Relaxed structures from a DFT study of octafluorocyclobutane adsorbed on fluorinated monoclinic HfO2(001), with 7.6 bridging F per nm²

They can include metastable forms and reference structures, such as a clean host or a free molecule. Learned potentials proposed many of the starting structures, and made any amorphous part.

A slab (C4F24Hf32O56), relaxed in r2SCAN+rVV10 with the first 28 atoms held:
116
Lattice="10.179 0 0 0 10.3684 0 0 0 31" pbc="T T F"
F 4.031 1.17 5
F 9.121 1.17 5
F 4.032 6.354 5
F 9.121 6.354 5
O 4.256 3.743 5.235
O 9.346 3.743 5.235
O 4.256 8.927 5.235
O 9.346 8.927 5.235
F 1.398 0.967 5.609
F 6.487 0.967 5.609
F 1.398 6.151 5.609
F 6.488 6.151 5.609
Hf 3.034 4.912 6.149
Hf 8.123 4.912 6.149
Hf 3.034 10.096 6.149
Hf 8.123 10.096 6.149
Hf 0.001 2.387 6.374
Hf 5.09 2.387 6.374
Hf 0.001 7.572 6.374
Hf 5.09 7.572 6.374
O 1.676 3.53 6.748
O 6.765 3.53 6.748
O 1.676 8.714 6.748
O 6.765 8.714 6.748
O 3.606 1.24 7.465
O 8.695 1.24 7.466
O 3.606 6.424 7.466
O 8.695 6.424 7.465
O 4.037 3.888 7.77
O 9.127 3.889 7.77
O 4.036 9.074 7.772
O 9.128 9.074 7.77
O 0.854 1.597 8.264
O 5.94 1.6 8.266
O 0.852 6.782 8.263
O 5.942 6.783 8.264
Hf 2.461 2.774 8.666
Hf 7.55 2.773 8.664
Hf 2.458 7.96 8.667
Hf 7.55 7.958 8.665
Hf 4.707 0.227 9.115
Hf 9.8 0.225 9.116
Hf 4.707 5.41 9.112
Hf 9.796 5.411 9.112
O 6.36 4.217 9.449
O 6.364 9.408 9.444
O 1.269 4.216 9.451
O 1.271 9.402 9.457
O 3.138 1.325 10.06
O 8.23 1.325 10.057
O 3.139 6.51 10.055
O 8.229 6.509 10.054
O 3.616 3.844 10.345
O 8.705 3.846 10.345
O 8.71 9.029 10.344
O 3.617 9.033 10.35
O 5.481 0.946 10.96
O 0.396 0.952 10.959
O 0.397 6.139 10.951
O 5.481 6.13 10.952
Hf 2.052 4.946 11.285
Hf 7.139 4.942 11.286
Hf 2.058 10.133 11.299
Hf 7.143 10.127 11.285
Hf 4.291 2.398 11.741
Hf 9.379 2.4 11.736
Hf 4.295 7.586 11.735
Hf 9.39 7.587 11.735
O 0.816 3.568 12.125
O 5.915 3.555 12.123
O 0.83 8.748 12.131
O 5.93 8.726 12.102
O 7.793 1.284 12.645
O 2.707 6.474 12.639
O 7.809 6.465 12.636
O 2.709 1.289 12.654
O 3.156 3.939 12.922
O 8.247 3.934 12.929
O 3.169 9.13 12.943
O 8.256 9.121 12.925
O 5.071 6.836 13.647
O 5.054 1.672 13.675
O 10.142 1.667 13.664
O 10.157 6.846 13.666
Hf 1.655 2.784 14.013
Hf 6.752 2.779 14.021
Hf 6.764 7.948 14.002
Hf 1.667 7.968 14.023
Hf 3.714 0.279 14.303
Hf 8.795 0.27 14.265
Hf 3.712 5.459 14.253
Hf 8.806 5.45 14.262
F 5.383 4.251 14.741
F 5.374 9.367 14.698
F 0.281 4.227 14.776
F 0.275 9.413 14.767
O 2.446 1.44 15.193
O 7.566 1.43 15.192
O 2.496 6.624 15.184
O 7.581 6.61 15.183
F 2.735 4 15.387
F 7.823 3.991 15.399
F 2.717 9.183 15.412
F 7.812 9.177 15.392
F 4.704 0.586 16.545
F 4.809 2.742 16.939
C 4.479 1.568 17.465
F 2.271 2.574 17.909
F 2.443 0.387 17.998
C 3.074 1.552 18.169
C 5.17 1.295 18.846
F 5.523 0.013 18.983
F 6.189 2.095 19.141
C 3.809 1.613 19.561
F 3.796 2.849 20.076
F 3.408 0.729 20.471

A slab (C4F24Hf32O56), relaxed in r2SCAN+rVV10 with the first 28 atoms held:
116
Lattice="10.179 0 0 0 10.3684 0 0 0 31" pbc="T T F"
F 4.031 1.17 5
F 9.121 1.17 5
F 4.032 6.354 5
F 9.121 6.354 5
O 4.256 3.743 5.235
O 9.346 3.743 5.235
O 4.256 8.927 5.235
O 9.346 8.927 5.235
F 1.398 0.967 5.609
F 6.487 0.967 5.609
F 1.398 6.151 5.609
F 6.488 6.151 5.609
Hf 3.034 4.912 6.149
Hf 8.123 4.912 6.149
Hf 3.034 10.096 6.149
Hf 8.123 10.096 6.149
Hf 0.001 2.387 6.374
Hf 5.09 2.387 6.374
Hf 0.001 7.572 6.374
Hf 5.09 7.572 6.374
O 1.676 3.53 6.748
O 6.765 3.53 6.748
O 1.676 8.714 6.748
O 6.765 8.714 6.748
O 3.606 1.24 7.465
O 8.695 1.24 7.466
O 3.606 6.424 7.466
O 8.695 6.424 7.465
O 4.036 3.89 7.772
O 9.128 3.889 7.77
O 4.037 9.073 7.77
O 9.127 9.073 7.77
O 0.853 1.597 8.263
O 5.942 1.599 8.264
O 0.853 6.781 8.264
O 5.94 6.784 8.266
Hf 2.458 2.776 8.667
Hf 7.55 2.775 8.665
Hf 2.461 7.958 8.666
Hf 7.55 7.957 8.665
Hf 4.708 0.226 9.112
Hf 9.796 0.227 9.113
Hf 4.707 5.411 9.115
Hf 9.8 5.409 9.115
O 6.364 4.224 9.444
O 6.36 9.402 9.448
O 1.271 4.217 9.457
O 1.269 9.401 9.451
O 3.139 1.326 10.054
O 8.229 1.325 10.054
O 3.138 6.51 10.06
O 8.23 6.509 10.057
O 8.71 3.845 10.344
O 3.617 9.028 10.345
O 8.706 9.03 10.345
O 3.617 3.849 10.35
O 5.481 0.946 10.952
O 0.398 0.955 10.951
O 0.396 6.136 10.959
O 5.481 6.13 10.96
Hf 2.058 4.949 11.299
Hf 7.143 4.943 11.285
Hf 2.052 10.13 11.285
Hf 7.139 10.127 11.286
Hf 4.295 2.402 11.735
Hf 9.39 2.403 11.735
Hf 4.291 7.582 11.741
Hf 9.38 7.584 11.736
O 5.93 3.542 12.101
O 0.83 3.564 12.131
O 5.915 8.739 12.122
O 0.816 8.753 12.125
O 2.707 1.29 12.638
O 7.809 1.281 12.636
O 7.793 6.469 12.645
O 2.71 6.474 12.654
O 3.169 3.946 12.943
O 8.256 3.937 12.925
O 3.157 9.123 12.922
O 8.248 9.118 12.929
O 5.071 1.652 13.647
O 10.157 1.662 13.666
O 5.055 6.856 13.674
O 10.143 6.852 13.664
Hf 1.667 2.785 14.023
Hf 6.764 2.764 14.002
Hf 1.656 7.969 14.013
Hf 6.753 7.963 14.02
Hf 3.713 0.275 14.252
Hf 8.807 0.266 14.262
Hf 3.714 5.463 14.302
Hf 8.795 5.454 14.265
F 5.375 4.182 14.697
F 5.385 9.437 14.739
F 0.275 4.229 14.768
F 0.281 9.411 14.776
O 2.497 1.441 15.184
O 7.581 1.426 15.183
O 2.447 6.625 15.193
O 7.566 6.614 15.192
F 2.718 3.999 15.412
F 7.812 3.993 15.392
F 2.735 9.185 15.387
F 7.823 9.175 15.399
F 4.715 5.774 16.54
F 4.818 7.932 16.928
C 4.495 6.758 17.458
F 2.29 7.762 17.918
F 2.463 5.574 18.001
C 3.094 6.739 18.172
C 5.196 6.49 18.835
F 5.56 5.21 18.969
F 6.211 7.298 19.124
C 3.837 6.797 19.56
F 3.821 8.03 20.081
F 3.447 5.906 20.466

A slab (C4F24Hf32O56), relaxed in r2SCAN+rVV10 with the first 28 atoms held:
116
Lattice="10.179 0 0 0 10.3684 0 0 0 31" pbc="T T F"
F 4.031 1.17 5
F 9.121 1.17 5
F 4.032 6.354 5
F 9.121 6.354 5
O 4.256 3.743 5.235
O 9.346 3.743 5.235
O 4.256 8.927 5.235
O 9.346 8.927 5.235
F 1.398 0.967 5.609
F 6.487 0.967 5.609
F 1.398 6.151 5.609
F 6.488 6.151 5.609
Hf 3.034 4.912 6.149
Hf 8.123 4.912 6.149
Hf 3.034 10.096 6.149
Hf 8.123 10.096 6.149
Hf 0.001 2.387 6.374
Hf 5.09 2.387 6.374
Hf 0.001 7.572 6.374
Hf 5.09 7.572 6.374
O 1.676 3.53 6.748
O 6.765 3.53 6.748
O 1.676 8.714 6.748
O 6.765 8.714 6.748
O 3.606 1.24 7.465
O 8.695 1.24 7.466
O 3.606 6.424 7.466
O 8.695 6.424 7.465
O 4.039 3.89 7.769
O 9.126 3.89 7.772
O 4.038 9.073 7.77
O 9.126 9.073 7.769
O 0.851 1.601 8.266
O 5.942 1.597 8.263
O 0.849 6.787 8.268
O 5.943 6.781 8.264
Hf 2.461 2.775 8.664
Hf 7.548 2.775 8.666
Hf 2.461 7.957 8.665
Hf 7.55 7.957 8.665
Hf 4.706 0.227 9.113
Hf 9.797 0.225 9.112
Hf 4.71 5.409 9.116
Hf 9.797 5.41 9.114
O 1.277 4.228 9.44
O 1.274 9.405 9.445
O 6.361 4.218 9.457
O 6.358 9.4 9.451
O 3.139 1.324 10.054
O 8.229 1.326 10.054
O 3.14 6.509 10.058
O 8.227 6.51 10.06
O 3.621 3.844 10.342
O 8.707 3.849 10.348
O 3.618 9.029 10.346
O 8.707 9.027 10.343
O 0.388 0.938 10.957
O 5.487 0.953 10.951
O 0.388 6.123 10.963
O 5.485 6.135 10.96
Hf 2.055 4.943 11.284
Hf 7.146 4.949 11.298
Hf 2.05 10.124 11.286
Hf 7.141 10.128 11.284
Hf 4.3 2.402 11.734
Hf 9.385 2.403 11.732
Hf 4.291 7.585 11.739
Hf 9.381 7.582 11.739
O 0.848 3.533 12.09
O 5.919 3.562 12.129
O 0.837 8.723 12.11
O 5.907 8.751 12.127
O 2.72 1.279 12.636
O 7.793 1.291 12.637
O 2.704 6.468 12.649
O 7.799 6.474 12.654
O 3.169 3.938 12.923
O 8.257 3.948 12.941
O 3.159 9.117 12.932
O 8.247 9.124 12.92
O 10.15 1.668 13.647
O 5.065 1.664 13.666
O 5.052 6.854 13.669
O 10.14 6.863 13.679
Hf 1.677 2.759 13.996
Hf 6.756 2.783 14.022
Hf 1.664 7.96 14.021
Hf 6.75 7.966 14.017
Hf 8.799 0.28 14.247
Hf 3.719 0.263 14.264
Hf 3.708 5.45 14.266
Hf 8.801 5.465 14.3
F 0.296 4.192 14.674
F 0.328 9.487 14.684
F 5.371 4.231 14.768
F 5.387 9.418 14.778
O 2.487 1.418 15.181
O 7.576 1.435 15.184
O 2.472 6.601 15.197
O 7.533 6.618 15.194
F 2.731 3.981 15.388
F 7.822 3.993 15.412
F 2.748 9.162 15.403
F 7.86 9.173 15.392
F 9.851 5.678 16.603
F 0.15 7.824 16.602
C 0.043 6.744 17.366
F 1.933 5.287 17.965
C 1.273 6.395 18.276
F 2.107 7.432 18.39
F 8.18 6.203 18.618
C 9.316 6.89 18.637
F 9.087 8.174 18.93
C 0.296 6.277 19.508
F 0.054 5.002 19.834
F 0.639 6.975 20.587

A slab (C4F24Hf32O56), relaxed in r2SCAN+rVV10 with the first 28 atoms held:
116
Lattice="10.179 0 0 0 10.3684 0 0 0 31" pbc="T T F"
F 4.031 1.17 5
F 9.121 1.17 5
F 4.032 6.354 5
F 9.121 6.354 5
O 4.256 3.743 5.235
O 9.346 3.743 5.235
O 4.256 8.927 5.235
O 9.346 8.927 5.235
F 1.398 0.967 5.609
F 6.487 0.967 5.609
F 1.398 6.151 5.609
F 6.488 6.151 5.609
Hf 3.034 4.912 6.149
Hf 8.123 4.912 6.149
Hf 3.034 10.096 6.149
Hf 8.123 10.096 6.149
Hf 0.001 2.387 6.374
Hf 5.09 2.387 6.374
Hf 0.001 7.572 6.374
Hf 5.09 7.572 6.374
O 1.676 3.53 6.748
O 6.765 3.53 6.748
O 1.676 8.714 6.748
O 6.765 8.714 6.748
O 3.606 1.24 7.465
O 8.695 1.24 7.466
O 3.606 6.424 7.466
O 8.695 6.424 7.465
O 4.037 3.888 7.77
O 9.127 3.889 7.77
O 4.036 9.074 7.772
O 9.128 9.074 7.77
O 0.854 1.597 8.264
O 5.94 1.6 8.266
O 0.852 6.782 8.263
O 5.942 6.783 8.264
Hf 2.461 2.774 8.666
Hf 7.55 2.773 8.664
Hf 2.458 7.96 8.667
Hf 7.55 7.958 8.665
Hf 4.707 0.227 9.115
Hf 9.8 0.225 9.116
Hf 4.708 5.41 9.112
Hf 9.796 5.411 9.112
O 6.36 4.218 9.448
O 6.364 9.408 9.444
O 1.269 4.216 9.451
O 1.271 9.402 9.457
O 3.138 1.325 10.06
O 8.23 1.325 10.057
O 3.139 6.51 10.055
O 8.229 6.509 10.054
O 3.617 3.844 10.345
O 8.706 3.846 10.345
O 8.71 9.029 10.344
O 3.618 9.033 10.35
O 5.481 0.945 10.96
O 0.397 0.952 10.959
O 0.398 6.139 10.951
O 5.481 6.13 10.952
Hf 2.052 4.946 11.285
Hf 7.139 4.942 11.286
Hf 2.058 10.133 11.299
Hf 7.143 10.127 11.285
Hf 4.292 2.398 11.741
Hf 9.38 2.4 11.737
Hf 4.296 7.586 11.735
Hf 9.39 7.587 11.735
O 0.816 3.568 12.126
O 5.916 3.554 12.121
O 0.83 8.748 12.131
O 5.931 8.725 12.101
O 7.793 1.284 12.645
O 2.707 6.474 12.639
O 7.81 6.465 12.636
O 2.71 1.289 12.654
O 3.157 3.939 12.922
O 8.248 3.934 12.929
O 3.169 9.13 12.943
O 8.256 9.121 12.925
O 5.071 6.836 13.647
O 5.055 1.672 13.674
O 10.143 1.667 13.664
O 10.158 6.846 13.666
Hf 1.656 2.784 14.014
Hf 6.753 2.779 14.02
Hf 6.765 7.947 14.002
Hf 1.667 7.969 14.023
Hf 3.715 0.279 14.303
Hf 8.795 0.27 14.265
Hf 3.713 5.46 14.252
Hf 8.807 5.45 14.262
F 5.386 4.254 14.737
F 5.375 9.366 14.695
F 0.282 4.227 14.776
F 0.275 9.413 14.768
O 2.448 1.441 15.194
O 7.566 1.43 15.193
O 2.497 6.625 15.184
O 7.582 6.61 15.183
F 2.737 4.001 15.388
F 7.824 3.991 15.399
F 2.718 9.184 15.413
F 7.811 9.177 15.392
F 4.722 0.587 16.535
F 4.841 2.744 16.92
C 4.518 1.572 17.455
F 2.321 2.585 17.933
F 2.488 0.398 18.02
C 3.124 1.56 18.182
C 5.231 1.301 18.824
F 5.587 0.019 18.956
F 6.255 2.101 19.101
C 3.882 1.619 19.562
F 3.879 2.854 20.079
F 3.496 0.734 20.477
